Relaxed point defects in Ge3Sn7O20 (P2/c)

Each is one defect in a periodic cell, named by the atoms that it adds and removes. Nearby atoms may have rearranged, and its site needn't be the most stable one. Unless it was free, the lattice is the bulk crystal's, which may come from another functional.

O in place of one Ge atom (Ge23O161Sn56, charge -2), loosely relaxed in r2SCAN:
240
Lattice="0 11.2015 0 -0.0405 5.6007 -10.1642 -23.1651 0 -0.0922" pbc="T T T"
O -19.916 7.828 -10.002
O -15.347 7.831 -9.956
O -19.64 10.644 -10.001
O -19.872 13.424 -9.98
O -19.659 16.256 -9.977
O -15.303 13.444 -9.88
O -10.509 7.843 -9.813
O -5.954 7.839 -9.772
O -15.148 10.537 -9.777
O -10.299 10.642 -9.817
O -1.045 10.648 -9.812
O -10.509 13.448 -9.786
O -5.958 13.439 -9.769
O -10.318 16.25 -9.811
O -1.037 16.238 -9.805
O -15.154 16.137 -9.69
O -1.207 7.7 -9.614
O -5.788 10.503 -9.588
O -1.202 13.304 -9.613
O -5.79 16.105 -9.586
Sn -18.513 6.622 -9.113
Sn -20.949 9.376 -9.11
Sn -18.521 12.167 -9.078
Sn -20.968 14.965 -9.12
Ge -23.195 6.435 -8.998
Ge -16.307 9.24 -8.989
Ge -23.196 12.035 -8.993
Ge -16.291 14.843 -8.992
Sn -14.148 6.645 -8.862
Sn -9.202 6.583 -8.938
Ge -6.948 9.239 -8.857
Sn -11.644 9.394 -8.92
Sn -14.068 12.133 -8.898
Sn -9.189 12.175 -8.944
Ge -6.953 14.842 -8.857
Sn -11.665 15.011 -8.905
Sn -4.708 6.569 -8.777
Sn -2.264 9.373 -8.795
Sn -4.708 12.17 -8.778
Sn -2.265 14.971 -8.791
O -17.467 4.909 -8.316
O -22.063 7.7 -8.273
O -17.56 8.114 -8.308
O -17.382 10.617 -8.266
O -22.056 13.298 -8.266
O -8.102 4.905 -8.129
O -22.206 5.029 -8.097
O -12.696 7.787 -8.058
O -8.089 10.507 -8.127
O -22.226 10.625 -8.101
O -12.736 13.43 -8.05
O -17.308 13.472 -8.075
O -12.997 5.069 -7.994
O -12.898 10.659 -7.988
O -3.593 5.034 -7.902
O -7.923 7.829 -7.948
O -3.385 7.838 -7.904
O -3.595 10.634 -7.903
O -7.934 13.439 -7.944
O -3.385 13.44 -7.902
O -15.169 8.925 -7.585
O -19.871 14.538 -7.461
O -19.602 6.172 -7.421
O -19.937 9.007 -7.401
O -19.633 11.726 -7.44
O -15.29 14.54 -7.368
O -10.304 6.145 -7.281
O -1.027 6.151 -7.266
O -10.462 8.942 -7.296
O -10.284 11.756 -7.281
O -1.037 11.752 -7.267
O -10.522 14.573 -7.259
O -15.289 6.071 -7.158
O -5.942 8.959 -7.232
O -15.12 11.888 -7.177
O -5.946 14.562 -7.231
O -1.195 9.093 -7.074
O -1.185 14.694 -7.073
O -5.78 6.295 -7.048
O -5.78 11.899 -7.05
Sn -18.525 4.56 -6.615
Sn -20.952 7.423 -6.568
Sn -18.423 10.106 -6.575
Sn -20.932 12.984 -6.562
Ge -23.178 4.754 -6.452
O -16.347 6.89 -6.518
Ge -23.187 10.353 -6.45
Ge -16.28 13.138 -6.467
Sn -9.186 4.616 -6.404
Sn -11.612 7.41 -6.373
Sn -14.146 10.102 -6.372
Sn -9.182 10.219 -6.404
Sn -11.636 12.976 -6.386
Sn -14.042 4.56 -6.314
Sn -2.255 7.423 -6.254
Ge -6.939 7.557 -6.317
Sn -2.255 13.024 -6.252
Ge -6.941 13.158 -6.317
Sn -4.699 4.627 -6.236
Sn -4.699 10.229 -6.236
O -17.439 11.883 -5.763
O -22.017 3.495 -5.74
O -17.222 6.026 -5.746
O -22.07 9.075 -5.708
O -17.278 3.331 -5.566
O -22.198 6.159 -5.555
O -8.088 6.289 -5.592
O -12.622 9.022 -5.56
O -22.217 11.764 -5.556
O -8.082 11.89 -5.588
O -12.689 3.346 -5.495
O -12.93 6.153 -5.493
O -12.921 11.719 -5.494
O -7.917 3.363 -5.408
O -3.372 3.36 -5.367
O -3.585 6.162 -5.364
O -17.39 8.923 -5.377
O -7.912 8.966 -5.409
O -3.374 8.958 -5.365
O -3.589 11.766 -5.364
O -19.563 5.061 -4.931
O -19.86 7.801 -4.895
O -19.652 10.651 -4.944
O -19.831 13.439 -4.906
O -15.259 13.466 -4.859
O -10.282 5.033 -4.736
O -1.013 5.038 -4.725
O -10.466 7.832 -4.725
O -5.935 7.835 -4.689
O -15.017 8.085 -4.66
O -15.173 10.603 -4.672
O -10.272 10.634 -4.733
O -1.03 10.646 -4.726
O -10.481 13.424 -4.733
O -5.935 13.437 -4.689
O -15.081 4.9 -4.607
O -5.77 4.901 -4.505
O -1.186 7.696 -4.531
O -5.769 10.501 -4.504
O -1.182 13.306 -4.534
Sn -18.426 6.63 -4.073
Sn -20.906 3.796 -4.041
Ge -16.255 9.223 -3.965
Sn -20.921 9.383 -4.029
Sn -18.494 12.129 -4.045
Ge -16.271 3.638 -3.943
Ge -23.167 6.441 -3.914
Sn -9.166 6.566 -3.858
Ge -23.177 12.04 -3.913
Sn -14.045 12.16 -3.862
Sn -9.17 12.168 -3.861
Ge -6.929 3.636 -3.776
Sn -11.602 3.776 -3.829
Sn -14.053 6.62 -3.825
Ge -6.932 9.24 -3.775
Sn -11.614 9.387 -3.838
Sn -2.245 3.773 -3.715
Sn -4.687 6.569 -3.695
Sn -2.247 9.371 -3.714
Sn -4.689 12.168 -3.694
O -22.031 2.116 -3.208
O -17.411 4.928 -3.242
O -22.03 7.714 -3.189
O -17.416 10.521 -3.167
O -17.262 2.236 -3.059
O -12.694 2.207 -2.976
O -8.073 4.901 -3.044
O -22.184 5.038 -3.021
O -17.218 7.821 -2.992
O -12.643 7.813 -2.958
O -8.07 10.509 -3.039
O -22.199 10.632 -3.018
O -7.908 2.231 -2.864
O -12.886 5.063 -2.944
O -7.904 7.832 -2.866
O -12.908 10.649 -2.925
O -3.365 2.239 -2.824
O -3.573 5.035 -2.821
O -3.365 7.839 -2.82
O -3.575 10.634 -2.82
O -19.836 3.396 -2.367
O -19.599 6.185 -2.418
O -19.823 8.979 -2.357
O -19.636 11.764 -2.381
O -15.246 3.359 -2.34
O -10.472 3.364 -2.177
O -10.261 6.166 -2.188
O -1.007 6.16 -2.189
O -15.308 9.03 -2.191
O -10.457 8.979 -2.181
O -10.279 11.768 -2.192
O -1.014 11.762 -2.188
O -5.923 3.36 -2.149
O -15.09 6.322 -2.077
O -5.922 8.963 -2.148
O -15.095 11.925 -2.115
O -1.172 3.502 -1.996
O -5.76 6.299 -1.966
O -1.174 9.101 -1.993
O -5.761 11.899 -1.963
Sn -20.936 1.841 -1.5
Sn -18.482 4.676 -1.514
Sn -20.91 7.424 -1.494
Sn -18.483 10.252 -1.463
Ge -16.274 1.99 -1.421
Ge -23.163 4.768 -1.376
Ge -16.246 7.594 -1.356
Ge -23.165 10.365 -1.377
Sn -11.621 1.811 -1.288
Sn -9.161 4.628 -1.315
Sn -14.043 4.651 -1.313
Sn -11.588 7.432 -1.283
Sn -9.161 10.242 -1.309
Sn -14.047 10.279 -1.258
Sn -2.236 1.832 -1.172
Ge -6.92 1.961 -1.234
Sn -4.679 4.631 -1.154
Sn -2.233 7.429 -1.171
Ge -6.918 7.564 -1.236
Sn -4.677 10.231 -1.151
O -17.432 0.722 -0.696
O -22.033 3.503 -0.653
O -17.432 6.332 -0.661
O -22.023 9.091 -0.662
O -17.21 3.435 -0.593
O -22.195 0.57 -0.485
O -8.069 0.698 -0.498
O -22.184 6.174 -0.481
O -8.062 6.297 -0.504
O -12.697 3.395 -0.437
O -12.877 6.162 -0.388
O -17.275 8.965 -0.438
O -12.684 9.013 -0.428
O -12.921 0.584 -0.347
O -3.565 0.566 -0.282
O -7.894 3.368 -0.325
O -3.353 3.363 -0.282
O -3.566 6.168 -0.283
O -7.897 8.972 -0.324
O -3.352 8.962 -0.28

O in place of one Ge atom (Ge23O161Sn56, charge +1, atomic moments summing to 0.9 μB), loosely relaxed in r2SCAN:
240
Lattice="0 11.2015 0 -0.0405 5.6007 -10.1642 -23.1651 0 -0.0922" pbc="T T T"
O -19.609 10.681 -10.032
O -19.856 13.44 -9.986
O -19.632 16.225 -9.989
O -19.933 7.826 -9.934
O -15.318 7.835 -9.929
O -15.303 13.445 -9.928
O -1.041 16.168 -9.869
O -10.51 7.831 -9.815
O -5.93 7.843 -9.769
O -10.303 10.645 -9.834
O -1.026 10.64 -9.791
O -10.511 13.429 -9.815
O -5.959 13.451 -9.772
O -10.306 16.249 -9.833
O -15.145 10.507 -9.744
O -15.142 16.116 -9.743
O -0.954 7.864 -9.562
O -5.766 10.492 -9.572
O -1.197 13.289 -9.608
O -5.774 16.113 -9.583
Sn -20.932 9.489 -9.165
Sn -18.538 6.571 -9.117
Sn -18.508 12.199 -9.113
Sn -20.989 14.98 -9.114
Ge -16.295 9.238 -9.025
Ge -16.287 14.85 -9.019
Sn -14.057 6.577 -8.929
Sn -9.18 6.578 -8.95
O -0.035 7.063 -8.891
Ge -6.943 9.237 -8.854
Sn -11.618 9.388 -8.939
Ge -0.035 12.045 -8.893
Sn -14.056 12.174 -8.929
Sn -9.18 12.175 -8.949
Ge -6.949 14.85 -8.86
Sn -11.618 14.987 -8.939
Sn -4.697 6.571 -8.763
Sn -4.729 12.196 -8.767
Sn -2.25 14.971 -8.766
Sn -2.303 9.489 -8.715
O -17.457 4.912 -8.292
O -22.284 7.864 -8.312
O -17.467 10.494 -8.307
O -22.042 13.289 -8.269
O -8.091 4.915 -8.135
O -17.308 7.844 -8.109
O -12.728 7.831 -8.064
O -8.089 10.508 -8.134
O -22.21 10.638 -8.087
O -12.726 13.429 -8.064
O -17.278 13.452 -8.106
O -22.205 4.964 -8.019
O -12.928 5.048 -8.044
O -12.93 10.645 -8.044
O -3.593 5.028 -7.885
O -7.92 7.836 -7.948
O -3.308 7.828 -7.942
O -7.935 13.447 -7.949
O -3.385 13.439 -7.891
O -3.625 10.681 -7.845
O -19.699 6.148 -7.473
O -19.927 8.943 -7.477
O -19.653 11.739 -7.475
O -19.841 14.552 -7.459
O -15.305 8.963 -7.397
O -15.294 14.568 -7.392
O -10.296 6.16 -7.297
O -10.497 8.975 -7.275
O -1.045 11.733 -7.263
O -10.298 11.757 -7.298
O -10.499 14.577 -7.274
O -15.134 6.296 -7.207
O -5.929 8.956 -7.229
O -15.133 11.894 -7.208
O -5.948 14.568 -7.231
O -1.2 6 -7.144
O -1.186 9.087 -7.052
O -1.18 14.639 -7.056
O -5.765 6.306 -7.039
O -5.798 11.909 -7.04
Sn -18.525 4.614 -6.572
Sn -18.531 10.215 -6.586
Sn -20.948 13.031 -6.558
Sn -20.956 7.406 -6.532
Ge -16.285 7.561 -6.488
Ge -16.276 13.162 -6.481
Sn -14.043 4.631 -6.391
Sn -9.17 4.633 -6.412
Ge -0.032 4.722 -6.353
Sn -11.607 7.419 -6.399
Sn -14.049 10.227 -6.393
Sn -9.17 10.233 -6.41
Sn -11.609 13.017 -6.399
Ge -6.933 7.562 -6.314
Ge -0.023 10.362 -6.346
Ge -6.948 13.174 -6.317
Sn -4.707 4.625 -6.219
Sn -2.294 7.429 -6.213
Sn -4.748 10.25 -6.202
Sn -2.277 13.008 -6.233
O -17.458 6.296 -5.782
O -17.443 11.891 -5.778
O -22.03 3.476 -5.705
O -22.036 9.07 -5.746
O -17.267 3.359 -5.573
O -22.239 6.177 -5.579
O -8.085 6.295 -5.594
O -17.281 8.957 -5.58
O -22.199 11.758 -5.556
O -8.092 11.899 -5.594
O -12.714 3.375 -5.525
O -12.92 6.159 -5.505
O -12.716 8.975 -5.525
O -12.921 11.756 -5.505
O -7.922 3.368 -5.404
O -3.367 3.362 -5.354
O -7.913 8.97 -5.411
O -3.383 8.979 -5.365
O -3.604 6.161 -5.331
O -3.599 11.762 -5.332
O -19.637 5.047 -4.917
O -19.824 7.84 -4.913
O -15.296 7.83 -4.854
O -19.629 10.629 -4.924
O -19.823 13.434 -4.904
O -15.285 13.43 -4.851
O -10.286 5.043 -4.755
O -10.286 10.644 -4.753
O -15.114 4.903 -4.666
O -0.994 5.009 -4.679
O -10.489 7.826 -4.732
O -5.937 7.84 -4.68
O -15.119 10.501 -4.666
O -1.016 10.635 -4.715
O -10.492 13.426 -4.73
O -5.938 13.441 -4.684
O -5.772 4.898 -4.49
O -1.19 7.701 -4.513
O -5.782 10.51 -4.473
O -1.188 13.286 -4.513
Sn -20.932 3.764 -4.01
Sn -18.49 6.572 -4.041
Sn -20.937 9.362 -4.02
Sn -18.487 12.16 -4.044
Ge -16.259 3.63 -3.947
Sn -11.598 3.783 -3.856
Sn -9.162 6.565 -3.868
Ge -16.269 9.234 -3.944
Sn -11.597 9.384 -3.857
Ge -23.169 12.035 -3.91
Sn -9.161 12.172 -3.866
Ge -6.928 3.634 -3.77
Ge -0.027 6.434 -3.807
Sn -14.035 6.57 -3.849
Ge -6.936 9.231 -3.768
Sn -14.034 12.165 -3.847
Sn -2.256 3.763 -3.697
Sn -4.708 6.56 -3.668
Sn -2.262 9.369 -3.701
Sn -4.705 12.175 -3.672
O -22.011 2.099 -3.201
O -17.413 4.907 -3.24
O -22.009 7.683 -3.204
O -17.421 10.498 -3.222
O -17.261 2.24 -3.033
O -12.709 2.225 -2.983
O -8.075 4.901 -3.048
O -22.179 5.034 -3.002
O -12.907 5.044 -2.96
O -17.26 7.841 -3.029
O -12.705 7.825 -2.985
O -8.079 10.505 -3.048
O -22.2 10.609 -3.044
O -12.907 10.644 -2.958
O -7.902 2.23 -2.859
O -7.913 7.83 -2.863
O -3.372 2.242 -2.801
O -3.563 5.029 -2.79
O -3.374 7.835 -2.809
O -3.557 10.65 -2.796
O -19.601 6.159 -2.384
O -19.827 8.962 -2.363
O -19.594 11.76 -2.385
O -19.815 3.372 -2.346
O -15.28 3.368 -2.306
O -15.27 8.966 -2.313
O -10.477 3.373 -2.191
O -10.276 6.155 -2.211
O -0.999 6.156 -2.163
O -10.479 8.975 -2.191
O -10.278 11.759 -2.212
O -5.913 3.355 -2.137
O -15.106 6.298 -2.123
O -5.925 8.958 -2.144
O -0.963 11.773 -2.145
O -15.112 11.895 -2.122
O -1.158 3.471 -1.971
O -1.161 9.08 -2.008
O -5.755 6.29 -1.937
O -5.739 11.897 -1.933
Sn -20.911 1.818 -1.496
Sn -18.452 4.647 -1.514
Sn -20.92 7.409 -1.482
Sn -18.49 10.227 -1.495
Ge -16.262 1.961 -1.402
Ge -16.247 7.571 -1.399
Ge -23.15 10.327 -1.368
Sn -11.59 1.818 -1.317
Sn -14.026 4.631 -1.306
Sn -9.148 4.628 -1.323
Ge -0.005 4.762 -1.278
Sn -11.588 7.416 -1.317
Sn -14.026 10.232 -1.304
Sn -9.153 10.232 -1.324
Sn -2.234 1.805 -1.185
Ge -6.911 1.96 -1.227
Sn -2.245 7.43 -1.159
Ge -6.92 7.561 -1.235
Sn -4.664 4.612 -1.131
Sn -4.671 10.215 -1.144
O -17.43 0.705 -0.677
O -22.01 3.487 -0.662
O -17.401 6.307 -0.677
O -22.02 9.031 -0.658
O -22.005 0.399 -0.577
O -8.062 0.695 -0.508
O -17.265 3.357 -0.488
O -22.154 6.133 -0.455
O -8.064 6.293 -0.508
O -17.245 8.967 -0.486
O -12.901 0.559 -0.42
O -12.697 3.375 -0.441
O -12.9 6.157 -0.419
O -12.694 8.977 -0.443
O -7.888 3.364 -0.32
O -7.898 8.97 -0.325
O -3.351 8.952 -0.259
O -3.495 0.548 -0.243
O -3.265 3.341 -0.241
O -3.545 6.14 -0.243

O in place of one Ge atom (Ge23O161Sn56, charge -1, atomic moments summing to 0.9 μB), loosely relaxed in r2SCAN:
240
Lattice="0 11.2015 0 -0.0405 5.6007 -10.1642 -23.1651 0 -0.0922" pbc="T T T"
O -19.9 7.834 -10
O -15.328 7.836 -9.956
O -19.642 10.643 -9.996
O -19.867 13.424 -9.982
O -19.653 16.242 -9.973
O -15.298 13.452 -9.891
O -10.512 7.839 -9.807
O -5.957 7.836 -9.771
O -15.15 10.538 -9.768
O -10.3 10.646 -9.825
O -1.039 10.643 -9.808
O -10.517 13.444 -9.783
O -5.96 13.438 -9.769
O -1.032 16.236 -9.802
O -10.323 16.253 -9.817
O -15.15 16.147 -9.692
O -1.202 7.702 -9.616
O -5.79 10.503 -9.59
O -1.199 13.304 -9.615
O -5.793 16.105 -9.587
Sn -18.529 6.604 -9.123
Sn -20.953 9.378 -9.103
Sn -18.523 12.159 -9.08
Sn -20.981 14.958 -9.121
Ge -23.197 6.436 -8.998
Ge -16.285 9.235 -8.97
Ge -16.29 14.843 -9.001
Sn -14.105 6.649 -8.895
Sn -9.195 6.579 -8.938
Ge -6.946 9.238 -8.859
Sn -11.631 9.399 -8.923
Ge -0.037 12.033 -8.9
Sn -14.061 12.144 -8.908
Sn -9.182 12.178 -8.949
Ge -6.951 14.842 -8.858
Sn -11.658 15.011 -8.911
Sn -4.71 6.567 -8.777
Sn -2.27 9.371 -8.794
Sn -4.709 12.169 -8.779
Sn -2.269 14.97 -8.792
O -17.461 4.903 -8.305
O -22.05 7.699 -8.277
O -17.413 10.563 -8.267
O -22.052 13.294 -8.267
O -17.454 7.991 -8.247
O -8.106 4.904 -8.132
O -22.199 5.034 -8.095
O -12.697 7.797 -8.057
O -8.093 10.505 -8.134
O -22.218 10.629 -8.095
O -17.301 13.462 -8.081
O -13.017 5.071 -7.998
O -12.889 10.672 -8.001
O -12.747 13.444 -8.041
O -3.59 5.035 -7.901
O -7.931 7.833 -7.946
O -3.384 7.836 -7.906
O -3.594 10.634 -7.903
O -7.938 13.443 -7.943
O -3.384 13.439 -7.904
O -15.159 8.937 -7.562
O -19.873 14.525 -7.472
O -19.589 6.167 -7.412
O -19.892 8.983 -7.422
O -19.628 11.729 -7.429
O -15.295 14.555 -7.37
O -10.315 6.145 -7.285
O -1.019 6.157 -7.264
O -10.481 8.955 -7.28
O -10.283 11.756 -7.289
O -1.034 11.754 -7.265
O -10.531 14.581 -7.257
O -15.344 6.123 -7.158
O -5.945 8.96 -7.232
O -15.125 11.896 -7.186
O -5.948 14.563 -7.232
O -1.19 9.091 -7.076
O -5.782 11.898 -7.052
O -1.18 14.694 -7.075
O -5.783 6.294 -7.049
Sn -18.54 4.539 -6.627
Sn -20.951 7.427 -6.57
Sn -20.942 12.987 -6.556
Ge -23.181 4.758 -6.452
O -16.287 6.964 -6.475
Sn -18.445 10.138 -6.546
Ge -16.282 13.145 -6.468
Sn -9.182 4.62 -6.405
Sn -11.614 7.413 -6.372
Sn -14.119 10.135 -6.39
Sn -9.173 10.222 -6.407
Ge -0.028 10.355 -6.358
Sn -11.62 12.976 -6.39
Sn -14.029 4.54 -6.313
Sn -2.259 7.424 -6.255
Ge -6.938 7.558 -6.318
Sn -2.259 13.027 -6.253
Ge -6.938 13.16 -6.319
Sn -4.701 4.628 -6.236
Sn -4.701 10.23 -6.236
O -17.217 6.123 -5.78
O -22.006 3.503 -5.742
O -22.052 9.084 -5.721
O -17.438 11.897 -5.748
O -17.268 3.357 -5.571
O -22.187 6.158 -5.552
O -8.095 6.291 -5.596
O -22.215 11.764 -5.553
O -8.083 11.889 -5.593
O -12.686 3.338 -5.487
O -12.968 6.16 -5.519
O -12.665 8.997 -5.536
O -12.926 11.727 -5.5
O -7.922 3.362 -5.408
O -3.371 3.362 -5.368
O -3.583 6.161 -5.363
O -17.398 8.941 -5.383
O -7.918 8.962 -5.407
O -3.374 8.959 -5.367
O -3.587 11.765 -5.363
O -19.535 5.068 -4.932
O -19.861 7.811 -4.897
O -19.662 10.664 -4.925
O -19.818 13.456 -4.913
O -15.265 13.462 -4.855
O -10.294 5.041 -4.743
O -1.007 5.037 -4.724
O -10.481 7.824 -4.72
O -5.938 7.834 -4.689
O -15.114 7.992 -4.689
O -15.146 10.562 -4.666
O -10.279 10.637 -4.744
O -1.023 10.642 -4.722
O -10.481 13.419 -4.729
O -5.938 13.436 -4.69
O -15.101 4.904 -4.628
O -5.772 4.901 -4.507
O -1.18 7.699 -4.535
O -5.771 10.501 -4.506
O -1.178 13.308 -4.537
Sn -20.908 3.8 -4.038
Sn -18.459 6.647 -4.041
Ge -16.28 9.234 -3.966
Sn -20.934 9.384 -4.023
Sn -18.503 12.142 -4.029
Ge -16.274 3.64 -3.935
Ge -23.172 6.441 -3.914
Sn -9.162 6.568 -3.859
Sn -14.041 12.156 -3.856
Sn -9.16 12.163 -3.864
Ge -6.927 3.634 -3.778
Sn -11.586 3.771 -3.826
Sn -14.037 6.604 -3.816
Ge -6.929 9.238 -3.776
Sn -11.609 9.389 -3.842
Ge -0.015 12.043 -3.819
Sn -2.248 3.773 -3.715
Sn -4.689 6.567 -3.696
Sn -2.253 9.37 -3.714
Sn -4.691 12.167 -3.695
O -22.021 2.115 -3.213
O -17.41 4.943 -3.241
O -22.027 7.713 -3.191
O -17.413 10.534 -3.164
O -8.08 4.899 -3.051
O -17.269 2.249 -3.046
O -12.697 2.211 -2.973
O -22.177 5.042 -3.019
O -12.899 5.046 -2.952
O -17.238 7.834 -2.982
O -12.659 7.817 -2.958
O -8.075 10.505 -3.043
O -22.196 10.638 -3.013
O -7.911 2.232 -2.864
O -7.908 7.834 -2.865
O -12.908 10.648 -2.93
O -3.365 2.238 -2.826
O -3.571 5.035 -2.821
O -3.364 7.837 -2.823
O -3.573 10.635 -2.819
O -19.826 3.393 -2.371
O -19.607 6.174 -2.402
O -19.822 8.971 -2.361
O -19.634 11.77 -2.366
O -15.26 3.367 -2.327
O -10.471 3.365 -2.17
O -5.926 3.362 -2.15
O -10.269 6.16 -2.196
O -1.002 6.161 -2.187
O -15.297 9.01 -2.229
O -10.465 8.981 -2.181
O -10.28 11.762 -2.201
O -1.009 11.767 -2.185
O -15.094 6.311 -2.081
O -5.924 8.964 -2.148
O -15.098 11.923 -2.113
O -1.166 3.5 -1.998
O -5.762 6.298 -1.968
O -1.172 9.101 -1.995
O -5.764 11.898 -1.965
Sn -20.944 1.846 -1.495
Sn -18.479 4.665 -1.501
Sn -20.92 7.423 -1.488
Sn -18.489 10.244 -1.471
Ge -16.277 1.984 -1.41
Ge -23.167 4.767 -1.375
Ge -16.246 7.585 -1.362
Sn -11.606 1.809 -1.294
Sn -14.038 4.643 -1.3
Sn -9.149 4.632 -1.317
Sn -11.58 7.432 -1.288
Sn -9.157 10.238 -1.311
Sn -14.046 10.264 -1.271
Ge -0.006 10.367 -1.284
Sn -2.242 1.833 -1.172
Ge -6.918 1.961 -1.236
Sn -4.68 4.632 -1.156
Sn -2.237 7.43 -1.171
Ge -6.914 7.566 -1.238
Sn -4.679 10.232 -1.152
O -17.429 0.711 -0.69
O -22.023 3.504 -0.654
O -17.426 6.325 -0.658
O -22.021 9.091 -0.667
O -22.187 0.567 -0.48
O -8.074 0.698 -0.503
O -17.225 3.412 -0.547
O -22.181 6.169 -0.476
O -8.065 6.299 -0.51
O -12.91 0.571 -0.365
O -12.698 3.383 -0.432
O -12.88 6.164 -0.4
O -17.26 8.971 -0.449
O -12.693 9.005 -0.424
O -3.563 0.565 -0.281
O -7.898 3.364 -0.325
O -3.352 3.364 -0.284
O -3.564 6.167 -0.283
O -7.901 8.968 -0.323
O -3.352 8.963 -0.281
